Relaxed structures from a DFT study of vanadium on W's site beside a vacancy of Se in free-standing monolayer 2H-WSe2

They can include metastable forms and reference structures, such as a clean host or a free molecule. Learned potentials proposed many of the starting structures, and made any amorphous part.

A slab (Se71VW35, charge +1), relaxed in HSE06:
107
Lattice="19.7233 0 0 -9.8616 17.0809 0 0 0 19" pbc="T T F"
Se 3.33 1.923 7.795
Se 16.392 1.923 7.801
Se -1.685 4.775 7.805
Se 1.684 4.776 7.803
Se -6.56 13.254 7.846
Se 6.559 13.255 7.848
Se -8.215 16.071 7.787
Se 8.213 16.071 7.79
Se 6.59 1.907 7.862
Se 9.863 1.902 7.881
Se 13.135 1.906 7.867
Se 8.224 4.749 7.881
Se 11.501 4.749 7.883
Se 4.945 4.756 7.881
Se 14.778 4.755 7.885
Se -3.3 7.603 7.869
Se 0 7.582 7.878
Se 3.299 7.604 7.867
Se 6.58 7.593 7.88
Se 9.862 7.589 7.888
Se 13.143 7.592 7.882
Se -4.929 10.431 7.878
Se -1.643 10.436 7.869
Se 1.643 10.437 7.869
Se 4.929 10.432 7.878
Se 8.217 10.425 7.874
Se 11.506 10.424 7.874
Se -3.283 13.28 7.862
Se 0.001 13.284 7.872
Se 3.284 13.281 7.865
Se 9.861 13.259 7.865
Se -4.935 16.133 7.859
Se -1.641 16.133 7.864
Se 1.643 16.134 7.867
Se 4.934 16.133 7.864
Se -0.001 1.799 8.251
V 9.862 16.81 9.395
W 3.241 0.038 9.473
W 6.574 0.008 9.52
W 13.149 0.008 9.525
W 16.482 0.038 9.478
W 4.932 2.835 9.522
W 14.791 2.835 9.528
W 1.761 2.93 9.452
W 8.216 2.85 9.54
W 11.507 2.85 9.543
W 17.963 2.93 9.456
W 0 5.635 9.505
W -3.278 5.709 9.535
W 3.278 5.709 9.531
W 6.583 5.699 9.544
W 13.14 5.699 9.547
W -1.654 8.538 9.531
W 1.654 8.538 9.53
W 4.933 8.537 9.542
W 8.216 8.54 9.547
W 11.507 8.54 9.548
W 14.79 8.537 9.544
W -3.283 11.387 9.533
W 0 11.382 9.532
W 3.283 11.387 9.534
W 6.576 11.383 9.535
W 9.862 11.372 9.532
W 13.147 11.383 9.534
W -8.188 14.228 9.501
W -4.941 14.221 9.515
W -1.648 14.237 9.528
W 1.648 14.237 9.53
W 4.94 14.222 9.519
W 8.188 14.228 9.503
W 0 17.078 9.534
W 9.862 5.691 9.55
Se -4.973 16.15 11.145
Se -8.271 16.161 11.119
Se 8.273 16.162 11.121
Se 3.246 1.898 11.174
Se 6.568 1.893 11.194
Se 9.86 1.893 11.2
Se 13.154 1.893 11.199
Se 16.479 1.898 11.179
Se -1.635 4.725 11.189
Se 1.636 4.724 11.186
Se 4.928 4.741 11.184
Se 8.217 4.742 11.211
Se 11.505 4.742 11.213
Se 14.795 4.742 11.189
Se -3.286 7.595 11.205
Se 0 7.557 11.166
Se 3.286 7.594 11.203
Se 6.574 7.592 11.211
Se 9.861 7.592 11.21
Se 13.149 7.593 11.213
Se -4.929 10.442 11.198
Se -1.642 10.435 11.196
Se 1.641 10.434 11.197
Se 4.929 10.441 11.198
Se 8.219 10.441 11.204
Se 11.505 10.442 11.204
Se -6.575 13.287 11.189
Se -3.294 13.293 11.188
Se -0.001 13.287 11.189
Se 3.293 13.292 11.191
Se 6.575 13.286 11.191
Se 9.862 13.297 11.159
Se -1.654 16.133 11.191
Se 1.652 16.133 11.193
Se 4.973 16.149 11.151

A slab (Se71VW35, charge +1, net moment 4 μB), relaxed in HSE06:
107
Lattice="19.7233 0 0 -9.8616 17.0809 0 0 0 19" pbc="T T F"
Se 3.287 1.908 7.837
Se 16.436 1.908 7.837
Se -1.671 4.793 7.789
Se 1.671 4.792 7.789
Se 9.862 13.258 7.839
Se -8.146 16.086 7.779
Se 8.147 16.088 7.782
Se -0.001 1.865 7.935
Se 6.579 1.908 7.88
Se 9.861 1.904 7.893
Se 13.144 1.907 7.88
Se 8.219 4.747 7.897
Se 11.503 4.747 7.897
Se 4.936 4.751 7.88
Se 14.786 4.751 7.88
Se -3.298 7.6 7.878
Se 0 7.608 7.869
Se 3.298 7.6 7.878
Se 6.577 7.59 7.889
Se 9.861 7.585 7.893
Se 13.145 7.59 7.889
Se -4.926 10.43 7.88
Se -1.643 10.444 7.878
Se 1.643 10.444 7.878
Se 4.926 10.431 7.881
Se 8.214 10.424 7.881
Se 11.509 10.424 7.881
Se -6.557 13.258 7.861
Se -3.277 13.279 7.878
Se 0 13.286 7.882
Se 3.277 13.279 7.878
Se 6.557 13.259 7.862
Se -4.889 16.121 7.85
Se -1.635 16.135 7.886
Se 1.635 16.135 7.886
Se 4.889 16.121 7.851
V 9.864 16.883 9.329
W -1.629 2.966 9.438
W 1.629 2.965 9.438
W 6.573 0.007 9.538
W 13.15 0.007 9.538
W 4.915 2.847 9.53
W 14.808 2.847 9.53
W -3.271 5.69 9.533
W 0 5.664 9.495
W 3.271 5.69 9.533
W -1.649 8.543 9.535
W 1.648 8.543 9.535
W 4.932 8.539 9.549
W 14.79 8.539 9.549
W -6.568 11.378 9.539
W -3.287 11.384 9.544
W 0 11.387 9.544
W 3.287 11.384 9.544
W 6.568 11.379 9.54
W 9.862 11.387 9.531
W -4.927 14.236 9.527
W -1.642 14.234 9.546
W 1.642 14.234 9.546
W 4.927 14.236 9.527
W 8.223 14.226 9.491
W 11.501 14.226 9.49
W -6.548 17.063 9.487
W 6.547 17.063 9.488
W 9.861 0.006 9.552
W 8.214 2.847 9.555
W 11.509 2.847 9.555
W 6.569 5.696 9.553
W 9.861 5.694 9.56
W 13.154 5.696 9.553
W 8.219 8.537 9.553
W 11.504 8.536 9.553
Se 3.188 1.902 11.129
Se 16.536 1.902 11.129
Se -8.259 16.186 11.094
Se 8.261 16.188 11.092
Se 6.551 1.9 11.205
Se 9.861 1.9 11.219
Se 13.172 1.9 11.205
Se -1.606 4.73 11.193
Se 1.605 4.729 11.193
Se 4.913 4.738 11.199
Se 8.212 4.744 11.218
Se 11.511 4.744 11.218
Se 14.81 4.739 11.199
Se -3.281 7.586 11.201
Se 0 7.57 11.174
Se 3.28 7.586 11.201
Se 6.572 7.592 11.217
Se 9.861 7.593 11.221
Se 13.151 7.592 11.217
Se -4.93 10.44 11.21
Se -1.643 10.434 11.205
Se 1.642 10.434 11.205
Se 4.929 10.44 11.211
Se 8.22 10.445 11.204
Se 11.503 10.445 11.204
Se -6.589 13.297 11.18
Se -3.294 13.287 11.202
Se 0 13.284 11.209
Se 3.294 13.287 11.202
Se 6.589 13.297 11.18
Se 9.862 13.304 11.171
Se -4.937 16.135 11.187
Se -1.649 16.135 11.207
Se 1.648 16.135 11.207
Se 4.936 16.135 11.187

A slab (Se71VW35, charge +1, net moment 2 μB), relaxed in HSE06:
107
Lattice="19.7233 0 0 -9.8616 17.0809 0 0 0 19" pbc="T T F"
Se 3.284 1.919 7.81
Se 16.439 1.918 7.81
Se -1.667 4.77 7.788
Se 1.667 4.77 7.789
Se 9.862 13.257 7.847
Se -8.219 16.1 7.788
Se -4.92 16.127 7.839
Se 4.919 16.127 7.839
Se 8.219 16.1 7.788
Se 0 1.84 7.899
Se 6.577 1.909 7.858
Se 9.861 1.904 7.875
Se 13.146 1.909 7.858
Se 4.937 4.748 7.869
Se 8.219 4.748 7.882
Se 11.505 4.748 7.882
Se 14.786 4.748 7.869
Se -3.296 7.595 7.866
Se 0 7.599 7.855
Se 3.295 7.595 7.866
Se 6.578 7.591 7.88
Se 9.862 7.586 7.885
Se 13.145 7.591 7.88
Se -4.931 10.432 7.873
Se -1.647 10.443 7.864
Se 1.646 10.443 7.864
Se 4.931 10.431 7.872
Se 8.216 10.426 7.878
Se 11.507 10.426 7.878
Se -6.573 13.268 7.859
Se -3.285 13.283 7.862
Se 0 13.285 7.864
Se 3.285 13.282 7.862
Se 6.573 13.268 7.859
Se -1.642 16.136 7.864
Se 1.642 16.136 7.864
W -1.62 2.909 9.417
W 1.62 2.909 9.418
V 9.863 16.963 9.377
W 3.266 0.009 9.464
W 6.564 0.01 9.516
W 9.861 0.003 9.53
W 13.159 0.01 9.516
W 16.456 0.008 9.464
W 4.912 2.84 9.512
W 8.211 2.846 9.537
W 11.512 2.846 9.537
W 14.811 2.84 9.512
W -3.269 5.685 9.52
W 0 5.655 9.482
W 3.269 5.685 9.52
W 6.57 5.696 9.541
W 9.862 5.691 9.548
W 13.154 5.696 9.541
W -1.647 8.54 9.521
W 1.647 8.54 9.521
W 4.93 8.536 9.539
W 8.219 8.536 9.547
W 11.504 8.536 9.547
W 14.793 8.536 9.539
W -6.571 11.382 9.534
W -3.289 11.389 9.53
W 0 11.386 9.527
W 3.289 11.389 9.53
W 6.571 11.382 9.534
W 9.862 11.384 9.534
W -4.935 14.238 9.514
W -1.645 14.236 9.525
W 1.645 14.236 9.525
W 4.934 14.238 9.514
W 8.233 14.234 9.5
W 11.489 14.235 9.5
Se 3.177 1.908 11.127
Se 16.546 1.908 11.126
Se -8.273 16.205 11.098
Se 8.272 16.205 11.097
Se 6.548 1.896 11.188
Se 9.861 1.895 11.197
Se 13.175 1.896 11.188
Se -1.602 4.704 11.162
Se 1.602 4.704 11.162
Se 4.912 4.731 11.183
Se 8.21 4.74 11.205
Se 11.513 4.74 11.205
Se 14.811 4.731 11.183
Se -3.275 7.579 11.19
Se 0 7.56 11.159
Se 3.275 7.579 11.19
Se 6.569 7.589 11.208
Se 9.862 7.587 11.212
Se 13.154 7.589 11.208
Se -4.927 10.439 11.199
Se -1.643 10.435 11.189
Se 1.642 10.435 11.189
Se 4.927 10.439 11.199
Se 8.216 10.442 11.202
Se 11.507 10.442 11.202
Se -6.587 13.303 11.177
Se -3.294 13.295 11.186
Se 0 13.287 11.188
Se 3.294 13.295 11.186
Se 6.586 13.303 11.177
Se 9.862 13.298 11.181
Se -1.655 16.138 11.184
Se 1.655 16.137 11.184
Se -4.963 16.152 11.157
Se 4.962 16.152 11.157

A slab (Se71VW35, net moment 1 μB), relaxed in HSE06:
107
Lattice="19.7233 0 0 -9.8616 17.0809 0 0 0 19" pbc="T T F"
Se 0 1.862 7.734
Se 3.27 1.924 7.864
Se 6.57 1.905 7.924
Se 9.861 1.906 7.939
Se 13.152 1.906 7.924
Se 16.453 1.925 7.864
Se -1.656 4.726 7.854
Se 1.655 4.725 7.855
Se 4.937 4.747 7.918
Se 8.219 4.746 7.942
Se 11.503 4.747 7.942
Se 14.786 4.747 7.918
Se -3.292 7.584 7.916
Se 0 7.599 7.892
Se 3.291 7.584 7.916
Se 6.577 7.59 7.938
Se 9.861 7.591 7.949
Se 13.146 7.59 7.938
Se -4.933 10.433 7.935
Se -1.646 10.44 7.919
Se 1.646 10.44 7.919
Se 4.933 10.433 7.935
Se 8.219 10.436 7.939
Se 11.504 10.436 7.938
Se -6.56 13.274 7.905
Se -3.284 13.286 7.924
Se 0 13.288 7.925
Se 3.285 13.286 7.924
Se 6.56 13.274 7.905
Se 9.861 13.295 7.93
Se -8.25 16.141 7.905
Se -4.924 16.135 7.901
Se -1.64 16.138 7.924
Se 1.64 16.138 7.924
Se 4.923 16.135 7.901
Se 8.251 16.142 7.904
W 3.269 0.029 9.525
W 16.455 0.029 9.524
V 0 0.154 9.459
W -1.531 2.807 9.456
W 1.531 2.806 9.457
W 0 5.663 9.515
W 6.568 0.003 9.578
W 9.862 0.002 9.592
W 13.155 0.003 9.577
W 4.901 2.849 9.567
W 8.208 2.847 9.598
W 11.515 2.847 9.598
W 14.822 2.85 9.567
W -3.273 5.671 9.563
W 3.272 5.67 9.563
W 6.568 5.691 9.597
W 9.861 5.692 9.607
W 13.155 5.691 9.597
W -4.925 8.53 9.593
W -1.641 8.53 9.569
W 1.641 8.53 9.57
W 4.924 8.53 9.593
W 8.214 8.543 9.605
W 11.509 8.543 9.605
W -6.577 11.396 9.593
W -3.284 11.387 9.586
W 0 11.384 9.581
W 3.284 11.387 9.586
W 6.577 11.396 9.593
W 9.862 11.397 9.595
W -8.182 14.235 9.567
W -4.939 14.241 9.575
W -1.644 14.24 9.585
W 1.644 14.24 9.585
W 4.94 14.241 9.575
W 8.182 14.235 9.567
Se -8.291 16.234 11.13
Se 8.292 16.236 11.13
Se 3.156 1.911 11.176
Se 6.537 1.897 11.242
Se 13.186 1.898 11.242
Se 16.567 1.912 11.176
Se -1.579 4.652 11.177
Se 1.579 4.652 11.177
Se 4.902 4.732 11.241
Se 14.82 4.732 11.241
Se 0 7.546 11.209
Se -3.265 7.561 11.236
Se 3.265 7.561 11.236
Se -4.926 10.436 11.248
Se -1.64 10.425 11.24
Se 1.64 10.425 11.24
Se 4.926 10.436 11.249
Se -3.292 13.293 11.241
Se 0 13.284 11.244
Se 3.293 13.294 11.241
Se 9.862 13.327 11.226
Se -1.653 16.137 11.247
Se 1.653 16.137 11.247
Se -4.967 16.157 11.218
Se 4.968 16.158 11.217
Se 9.862 1.898 11.255
Se 8.208 4.74 11.263
Se 11.515 4.741 11.263
Se 6.563 7.587 11.261
Se 9.861 7.593 11.266
Se 13.16 7.587 11.261
Se 8.217 10.449 11.26
Se 11.506 10.449 11.26
Se -6.568 13.304 11.253
Se 6.568 13.304 11.253

A slab (Se71VW35, net moment 3 μB), relaxed in HSE06:
107
Lattice="19.7233 0 0 -9.8616 17.0809 0 0 0 19" pbc="T T F"
Se 3.294 1.92 7.838
Se 16.435 1.9 7.842
Se -1.663 4.798 7.786
Se 1.67 4.761 7.816
Se -8.167 16.083 7.769
Se 8.16 16.094 7.8
Se 0 1.836 7.908
Se 6.578 1.907 7.887
Se 9.86 1.904 7.904
Se 13.145 1.905 7.887
Se 8.22 4.748 7.908
Se 11.505 4.746 7.909
Se 14.788 4.749 7.887
Se 4.939 4.75 7.892
Se -3.296 7.601 7.887
Se 0.004 7.609 7.871
Se 3.295 7.594 7.886
Se 6.578 7.59 7.902
Se 9.862 7.586 7.908
Se 13.147 7.591 7.901
Se -4.928 10.434 7.894
Se -1.645 10.444 7.887
Se 1.643 10.443 7.887
Se 4.927 10.429 7.892
Se 8.216 10.426 7.894
Se 11.51 10.426 7.895
Se -6.561 13.264 7.873
Se -3.282 13.283 7.888
Se -0.003 13.287 7.892
Se 3.277 13.278 7.886
Se 6.559 13.26 7.869
Se 9.867 13.261 7.855
Se -4.91 16.13 7.865
Se -1.64 16.135 7.892
Se 1.633 16.135 7.894
Se 4.889 16.117 7.854
V 9.915 16.908 9.347
W 1.611 2.897 9.443
W -1.604 2.959 9.419
W 3.281 0.017 9.484
W 6.571 0.006 9.544
W 13.15 0.004 9.544
W 4.917 2.848 9.537
W 14.81 2.847 9.532
W -3.266 5.686 9.535
W 0 5.67 9.497
W 3.27 5.689 9.542
W -1.644 8.542 9.541
W 1.648 8.54 9.541
W 6.568 11.381 9.549
W 9.863 11.387 9.545
W -8.219 14.235 9.504
W -4.935 14.237 9.536
W 4.926 14.235 9.534
W 8.222 14.224 9.5
W 6.546 17.056 9.489
W 9.857 0.003 9.56
W 8.211 2.848 9.565
W 11.512 2.845 9.564
W 6.571 5.696 9.565
W 9.862 5.693 9.572
W 13.158 5.695 9.562
W -4.931 8.54 9.559
W 4.928 8.536 9.559
W 8.218 8.538 9.566
W 11.507 8.537 9.566
W -6.57 11.384 9.552
W -3.286 11.388 9.553
W -0.002 11.387 9.551
W 3.286 11.384 9.552
W -1.645 14.236 9.553
W 1.641 14.233 9.553
Se 3.189 1.908 11.148
Se 16.555 1.902 11.121
Se -8.269 16.202 11.121
Se 8.271 16.194 11.084
Se 6.548 1.897 11.213
Se 9.861 1.898 11.225
Se 13.179 1.898 11.21
Se -1.594 4.716 11.189
Se 1.599 4.703 11.176
Se 4.911 4.736 11.207
Se 8.212 4.743 11.229
Se 11.515 4.742 11.227
Se 14.819 4.734 11.203
Se -3.275 7.579 11.205
Se 0.003 7.565 11.18
Se 3.275 7.579 11.211
Se 6.57 7.592 11.227
Se 9.862 7.593 11.231
Se 13.156 7.591 11.227
Se -4.928 10.442 11.219
Se -1.642 10.433 11.212
Se 1.641 10.433 11.211
Se 4.928 10.439 11.217
Se 8.219 10.448 11.215
Se 11.504 10.447 11.216
Se -6.59 13.305 11.194
Se -3.298 13.293 11.209
Se -0.002 13.285 11.214
Se 3.293 13.287 11.208
Se 6.588 13.301 11.189
Se 9.865 13.309 11.18
Se -1.655 16.135 11.215
Se 1.648 16.134 11.213
Se 4.939 16.134 11.193
Se -4.963 16.151 11.179

A slab (Se71VW35, net moment 1 μB), relaxed in HSE06:
107
Lattice="19.7233 0 0 -9.8616 17.0809 0 0 0 19" pbc="T T F"
Se 3.292 1.921 7.798
Se 16.432 1.92 7.799
Se -1.666 4.752 7.795
Se 1.666 4.752 7.795
Se -6.571 13.27 7.849
Se -8.233 16.106 7.796
Se -4.929 16.13 7.84
Se 4.929 16.13 7.841
Se 8.234 16.106 7.798
Se 0 1.837 7.875
Se 6.576 1.906 7.857
Se 9.862 1.904 7.873
Se 13.149 1.906 7.858
Se 4.937 4.75 7.864
Se 8.22 4.748 7.878
Se 11.504 4.748 7.879
Se 14.786 4.749 7.865
Se -3.294 7.592 7.861
Se 0 7.593 7.85
Se 3.295 7.592 7.861
Se 6.578 7.592 7.877
Se 9.862 7.59 7.884
Se 13.146 7.591 7.877
Se -4.932 10.433 7.871
Se -1.645 10.438 7.861
Se 1.645 10.438 7.861
Se 4.932 10.433 7.872
Se 8.218 10.431 7.875
Se 11.505 10.431 7.875
Se -3.286 13.282 7.859
Se 0.001 13.285 7.862
Se 3.287 13.282 7.86
Se 6.572 13.271 7.85
Se 9.861 13.269 7.854
Se -1.642 16.135 7.859
Se 1.643 16.135 7.86
W -1.623 2.869 9.414
W 1.624 2.869 9.414
V 9.863 17.004 9.385
W 3.259 0.027 9.459
W 6.567 0.005 9.511
W 9.862 0 9.526
W 13.157 0.005 9.512
W 16.464 0.026 9.46
W 4.912 2.844 9.508
W 8.211 2.847 9.533
W 11.513 2.847 9.534
W 14.812 2.844 9.509
W -3.271 5.684 9.515
W 0 5.656 9.478
W 3.272 5.685 9.515
W 6.572 5.694 9.536
W 9.862 5.691 9.544
W 13.152 5.694 9.537
W -4.928 8.535 9.534
W -1.645 8.534 9.517
W 1.646 8.534 9.517
W 4.928 8.535 9.534
W 8.216 8.54 9.543
W 11.507 8.539 9.542
W -6.574 11.389 9.53
W -3.286 11.387 9.525
W 0 11.384 9.522
W 3.286 11.387 9.526
W 6.575 11.389 9.53
W 9.862 11.386 9.53
W -8.214 14.236 9.498
W -4.94 14.235 9.509
W -1.646 14.237 9.52
W 1.647 14.237 9.521
W 4.94 14.235 9.511
W 8.215 14.237 9.499
Se 3.192 1.905 11.13
Se 16.534 1.904 11.131
Se -1.603 4.687 11.146
Se 1.604 4.688 11.146
Se -8.279 16.205 11.091
Se -4.972 16.154 11.146
Se 4.971 16.154 11.148
Se 8.279 16.207 11.092
Se 6.548 1.894 11.18
Se 9.862 1.895 11.19
Se 13.176 1.894 11.181
Se 4.913 4.733 11.18
Se 8.212 4.74 11.2
Se 11.512 4.74 11.2
Se 14.811 4.733 11.18
Se -3.274 7.576 11.185
Se 0 7.555 11.157
Se 3.275 7.576 11.185
Se 6.568 7.589 11.201
Se 9.862 7.591 11.205
Se 13.156 7.59 11.201
Se -4.927 10.441 11.19
Se -1.641 10.431 11.183
Se 1.641 10.431 11.183
Se 4.928 10.441 11.191
Se 8.218 10.446 11.197
Se 11.506 10.446 11.197
Se -6.583 13.304 11.178
Se -3.296 13.294 11.179
Se 0 13.287 11.181
Se 3.296 13.294 11.18
Se 6.584 13.304 11.179
Se 9.862 13.308 11.17
Se -1.655 16.136 11.18
Se 1.655 16.136 11.18

A slab (Se71VW35, charge +2, net moment 1 μB), relaxed in HSE06:
107
Lattice="19.7233 0 0 -9.8616 17.0809 0 0 0 19" pbc="T T F"
Se 3.285 1.915 7.812
Se 16.438 1.914 7.813
Se -1.665 4.775 7.781
Se 1.665 4.773 7.782
Se 9.862 13.259 7.845
Se -8.22 16.099 7.789
Se -4.919 16.13 7.839
Se 4.917 16.129 7.838
Se 8.219 16.098 7.791
Se 0 1.845 7.905
Se 6.574 1.907 7.859
Se 9.862 1.907 7.878
Se 13.149 1.907 7.859
Se 8.221 4.746 7.886
Se 11.503 4.746 7.887
Se 14.787 4.75 7.872
Se 4.936 4.75 7.872
Se -3.299 7.595 7.868
Se 0 7.603 7.86
Se 3.298 7.595 7.868
Se 6.576 7.59 7.882
Se 9.862 7.589 7.889
Se 13.147 7.59 7.882
Se -4.931 10.435 7.876
Se -1.645 10.443 7.866
Se 1.644 10.443 7.866
Se 4.931 10.435 7.875
Se 8.218 10.424 7.882
Se 11.504 10.425 7.882
Se -6.573 13.268 7.863
Se -3.288 13.282 7.865
Se 0 13.289 7.867
Se 3.287 13.282 7.865
Se 6.571 13.268 7.863
Se -1.641 16.136 7.869
Se 1.64 16.136 7.87
W -1.623 2.924 9.416
W 1.624 2.921 9.416
V 9.863 16.96 9.384
W 3.265 0.002 9.467
W 6.564 0.011 9.52
W 9.861 0.009 9.535
W 13.16 0.011 9.52
W 16.455 -0.001 9.468
W 4.914 2.841 9.515
W 8.207 2.842 9.542
W 11.516 2.842 9.542
W 14.809 2.84 9.515
W -3.261 5.683 9.523
W 0 5.652 9.483
W 3.261 5.683 9.522
W 6.572 5.695 9.545
W 13.152 5.695 9.546
W -4.932 8.54 9.543
W -1.652 8.541 9.525
W 1.652 8.541 9.524
W 4.931 8.54 9.543
W -3.286 11.388 9.535
W -0.001 11.391 9.531
W 3.286 11.387 9.535
W 6.573 11.38 9.539
W 9.861 11.391 9.539
W 13.149 11.38 9.539
W -4.935 14.245 9.519
W -1.648 14.234 9.53
W 1.647 14.234 9.53
W 4.933 14.245 9.518
W 8.236 14.23 9.504
W 11.487 14.232 9.504
W 9.861 5.695 9.553
W 8.215 8.533 9.552
W 11.508 8.533 9.552
Se 3.175 1.908 11.127
Se 16.549 1.907 11.126
Se -8.272 16.203 11.106
Se 8.271 16.201 11.104
Se 6.544 1.896 11.195
Se 9.861 1.899 11.204
Se 13.179 1.895 11.195
Se -1.598 4.705 11.171
Se 1.598 4.704 11.17
Se 4.909 4.733 11.187
Se 8.212 4.738 11.21
Se 11.511 4.738 11.21
Se 14.814 4.733 11.187
Se -3.278 7.578 11.194
Se 0 7.561 11.16
Se 3.277 7.577 11.194
Se 6.566 7.588 11.215
Se 9.862 7.59 11.219
Se 13.157 7.588 11.215
Se -4.927 10.443 11.205
Se -1.64 10.434 11.196
Se 1.64 10.434 11.195
Se 4.926 10.442 11.205
Se 8.218 10.44 11.207
Se 11.504 10.441 11.207
Se -6.587 13.303 11.181
Se -3.298 13.294 11.192
Se 0 13.29 11.195
Se 3.297 13.293 11.192
Se 6.585 13.302 11.181
Se 9.862 13.3 11.191
Se -1.655 16.137 11.189
Se 1.653 16.137 11.188
Se -4.963 16.155 11.165
Se 4.961 16.154 11.166

A slab (Se71VW35, charge -1), relaxed in r2SCAN+rVV10:
107
Lattice="19.7951 0 0 -9.8975 17.143 0 0 0 19" pbc="T T F"
Se -0.001 1.849 7.737
Se -1.656 4.74 7.846
Se 1.656 4.74 7.846
Se 3.272 1.928 7.854
Se 6.589 1.91 7.913
Se 9.897 1.91 7.93
Se 13.205 1.911 7.912
Se 16.522 1.927 7.853
Se 4.949 4.762 7.909
Se 8.247 4.761 7.935
Se 11.547 4.761 7.934
Se 14.845 4.762 7.908
Se -3.302 7.612 7.907
Se 0 7.627 7.883
Se 3.302 7.612 7.907
Se 6.599 7.617 7.931
Se 9.897 7.616 7.938
Se 13.196 7.617 7.93
Se -4.952 10.473 7.922
Se -1.652 10.479 7.91
Se 1.652 10.479 7.91
Se 4.951 10.473 7.922
Se 8.247 10.471 7.928
Se 11.547 10.471 7.928
Se -6.603 13.332 7.901
Se -3.302 13.335 7.912
Se 0 13.337 7.914
Se 3.302 13.335 7.912
Se 6.603 13.332 7.901
Se 9.897 13.323 7.897
Se -8.292 16.196 7.857
Se -4.955 16.192 7.887
Se -1.651 16.196 7.916
Se 1.651 16.196 7.916
Se 4.954 16.192 7.887
Se 8.292 16.195 7.858
V -0.001 0.075 9.423
W 3.262 0.023 9.511
W 16.532 0.023 9.51
W -1.526 2.816 9.452
W 1.525 2.817 9.452
W 0 5.687 9.51
W 8.26 14.3 9.548
W 11.535 14.3 9.548
W 6.581 0.002 9.569
W 9.897 0 9.584
W 13.214 0.002 9.568
W 4.913 2.856 9.558
W 8.235 2.853 9.591
W 11.559 2.853 9.591
W 14.88 2.856 9.557
W -3.28 5.691 9.556
W 3.279 5.691 9.556
W 6.587 5.709 9.591
W 9.897 5.711 9.602
W 13.207 5.709 9.59
W -4.94 8.565 9.585
W -1.647 8.562 9.563
W 1.646 8.563 9.563
W 4.94 8.565 9.586
W 8.245 8.571 9.598
W 11.55 8.571 9.598
W -6.599 11.438 9.583
W -3.3 11.43 9.579
W 0 11.428 9.574
W 3.299 11.43 9.579
W 6.598 11.438 9.583
W 9.897 11.435 9.584
W -4.962 14.294 9.564
W -1.653 14.289 9.577
W 1.653 14.289 9.577
W 4.961 14.295 9.564
Se -8.345 16.3 11.125
Se 8.345 16.3 11.125
Se 3.159 1.91 11.166
Se 6.554 1.901 11.237
Se 13.24 1.901 11.236
Se 16.635 1.91 11.166
Se -1.583 4.668 11.174
Se 1.582 4.669 11.175
Se 4.914 4.745 11.235
Se 14.88 4.745 11.234
Se -3.277 7.59 11.232
Se 0 7.577 11.206
Se 3.276 7.59 11.232
Se -4.946 10.478 11.245
Se -1.648 10.466 11.235
Se 1.647 10.466 11.235
Se 4.946 10.479 11.246
Se -3.312 13.343 11.236
Se 0 13.335 11.239
Se 3.312 13.344 11.235
Se -6.618 13.366 11.231
Se 6.618 13.367 11.232
Se 9.898 13.363 11.228
Se -5.003 16.215 11.209
Se -1.666 16.195 11.239
Se 1.665 16.195 11.239
Se 5.003 16.216 11.208
Se 9.897 1.901 11.251
Se 8.236 4.755 11.258
Se 11.559 4.755 11.258
Se 6.585 7.615 11.256
Se 9.897 7.619 11.263
Se 13.209 7.615 11.255
Se 8.246 10.488 11.252
Se 11.548 10.488 11.252

A slab (Se71VW35, charge -1, net moment 2 μB), relaxed in r2SCAN+rVV10:
107
Lattice="19.7951 0 0 -9.8975 17.143 0 0 0 19" pbc="T T F"
Se 3.295 1.928 7.823
Se 16.498 1.927 7.826
Se -1.668 4.777 7.806
Se 1.668 4.777 7.805
Se -8.208 16.144 7.774
Se 8.207 16.144 7.776
Se -0.002 1.822 7.892
Se 6.596 1.914 7.879
Se 9.897 1.912 7.899
Se 13.198 1.913 7.881
Se 4.951 4.767 7.883
Se 8.247 4.764 7.9
Se 11.547 4.764 7.901
Se 14.843 4.766 7.885
Se -3.304 7.62 7.877
Se 0 7.633 7.859
Se 3.303 7.621 7.876
Se 6.598 7.618 7.894
Se 9.897 7.615 7.901
Se 13.196 7.617 7.894
Se -4.944 10.468 7.885
Se -1.65 10.48 7.876
Se 1.649 10.481 7.876
Se 4.944 10.469 7.885
Se 8.244 10.467 7.885
Se 11.55 10.467 7.885
Se -6.581 13.309 7.854
Se -3.292 13.331 7.876
Se 0 13.337 7.882
Se 3.292 13.332 7.876
Se 6.58 13.31 7.855
Se 9.897 13.32 7.856
Se -4.934 16.189 7.855
Se -1.645 16.196 7.882
Se 1.645 16.196 7.883
Se 4.933 16.189 7.856
V 9.898 16.984 9.341
W -1.595 2.903 9.432
W 1.594 2.903 9.431
W 3.287 0.021 9.475
W 6.593 0.003 9.537
W 13.201 0.003 9.538
W 16.506 0.021 9.477
W 4.925 2.856 9.529
W 14.869 2.856 9.531
W -3.277 5.708 9.535
W 0 5.695 9.491
W 3.276 5.708 9.533
W -1.65 8.571 9.535
W 1.65 8.571 9.534
W -6.593 11.428 9.544
W -3.296 11.429 9.545
W 0 11.428 9.543
W 3.295 11.429 9.545
W 6.592 11.428 9.544
W 9.897 11.429 9.537
W -8.228 14.286 9.494
W -4.952 14.284 9.526
W -1.651 14.289 9.545
W 1.65 14.289 9.546
W 4.952 14.284 9.527
W 8.228 14.287 9.495
W 9.897 0.001 9.553
W 8.237 2.857 9.559
W 11.557 2.857 9.56
W 6.591 5.716 9.558
W 9.897 5.712 9.566
W 13.203 5.716 9.559
W -4.943 8.567 9.553
W 4.942 8.567 9.553
W 8.244 8.571 9.559
W 11.55 8.572 9.559
Se 3.181 1.915 11.139
Se 16.613 1.915 11.141
Se -8.31 16.257 11.096
Se 8.311 16.257 11.097
Se 6.564 1.902 11.208
Se 9.897 1.904 11.22
Se 13.23 1.902 11.209
Se -1.596 4.714 11.174
Se 1.596 4.713 11.173
Se 4.922 4.751 11.202
Se 8.238 4.759 11.226
Se 11.556 4.759 11.226
Se 14.872 4.752 11.204
Se -3.283 7.605 11.207
Se 0 7.591 11.178
Se 3.283 7.605 11.206
Se 6.59 7.62 11.223
Se 9.897 7.623 11.225
Se 13.205 7.62 11.224
Se -4.945 10.479 11.212
Se -1.647 10.471 11.206
Se 1.646 10.471 11.206
Se 4.944 10.479 11.212
Se 8.248 10.489 11.212
Se 11.546 10.489 11.212
Se -3.308 13.341 11.203
Se -0.001 13.335 11.208
Se 3.307 13.341 11.204
Se -6.609 13.352 11.192
Se 6.609 13.352 11.193
Se 9.898 13.368 11.165
Se -4.987 16.208 11.171
Se -1.661 16.194 11.21
Se 1.66 16.194 11.211
Se 4.986 16.208 11.173
